Relaxed structures from a DFT study of a free-standing 1.76 nm thick (111) film of Rh (Fm-3m); 8 atomic layers, with 8 H atoms/nm² adsorbed in an ordered layer on the top face

They can include metastable forms, forms that only their symmetry keeps from distorting, and reference structures, such as a clean host or a free molecule. Many lattices were held, and may come from another functional.

A film (1 H and 16 Rh atoms), relaxed in PBEsol:
17
Lattice="4.0353 2.3298 0 -1.3451 2.3298 0 0 0 30.4" pbc="T T F"
Rh -0.006 3.098 7.64
Rh 2.688 3.1 7.64
Rh 1.345 2.325 9.771
Rh 2.691 4.655 9.772
Rh -0.003 1.549 11.93
Rh 1.344 3.879 11.927
Rh 1.344 0.779 14.117
Rh 2.689 3.109 14.114
Rh -0.005 0.009 16.292
Rh 1.34 2.338 16.287
Rh -0.008 1.568 18.487
Rh 2.683 1.567 18.454
Rh 1.34 0.795 20.638
Rh 2.672 3.118 20.645
Rh 1.334 2.346 22.768
Rh 4.022 2.344 22.802
H 0.016 0.038 24.372

A film (1 H and 16 Rh atoms), relaxed in PBEsol:
17
Lattice="4.0353 2.3298 0 -1.3451 2.3298 0 0 0 30.4" pbc="T T F"
Rh 1.34 0.775 7.638
Rh 2.682 3.103 7.637
Rh 1.34 2.331 9.768
Rh 4.029 2.331 9.767
Rh -0.01 1.558 11.924
Rh 2.68 1.558 11.926
Rh 1.328 0.788 14.11
Rh 2.673 3.118 14.111
Rh 1.319 2.35 16.285
Rh 4.011 2.351 16.283
Rh -0.031 1.584 18.462
Rh 2.656 1.582 18.466
Rh 1.302 0.809 20.621
Rh 2.651 3.141 20.614
Rh 1.321 2.379 22.808
Rh 3.971 2.356 22.765
H 1.305 0.817 23.743

A film (1 H and 16 Rh atoms), relaxed in PBEsol:
17
Lattice="4.0353 2.3298 0 -1.3451 2.3298 0 0 0 30.4" pbc="T T F"
Rh 1.318 0.775 7.649
Rh 2.662 3.105 7.649
Rh 1.316 2.328 9.779
Rh 4.008 2.328 9.778
Rh -0.032 1.549 11.936
Rh 2.659 1.549 11.935
Rh 1.309 0.771 14.122
Rh 2.655 3.101 14.12
Rh 1.307 2.322 16.294
Rh 3.996 2.322 16.296
Rh -0.041 1.544 18.473
Rh 2.652 1.546 18.475
Rh 1.305 0.768 20.629
Rh 2.652 3.099 20.635
Rh 1.287 2.311 22.803
Rh 4.016 2.333 22.783
H 2.638 1.538 23.758

A film (1 H and 16 Rh atoms, net moment 0.2 μB), relaxed in r2SCAN:
17
Lattice="4.0353 2.3298 0 -1.3451 2.3298 0 0 0 30.4" pbc="T T F"
Rh 1.314 0.773 7.561
Rh 2.659 3.103 7.561
Rh 1.313 2.326 9.716
Rh 4.004 2.326 9.716
Rh -0.033 1.549 11.897
Rh 2.658 1.549 11.894
Rh 1.311 0.772 14.105
Rh 2.657 3.102 14.103
Rh 1.309 2.324 16.302
Rh 3.998 2.323 16.304
Rh -0.038 1.546 18.502
Rh 2.655 1.548 18.505
Rh 1.309 0.77 20.682
Rh 2.655 3.1 20.691
Rh 1.282 2.308 22.883
Rh 4.016 2.333 22.861
H 2.637 1.537 23.829
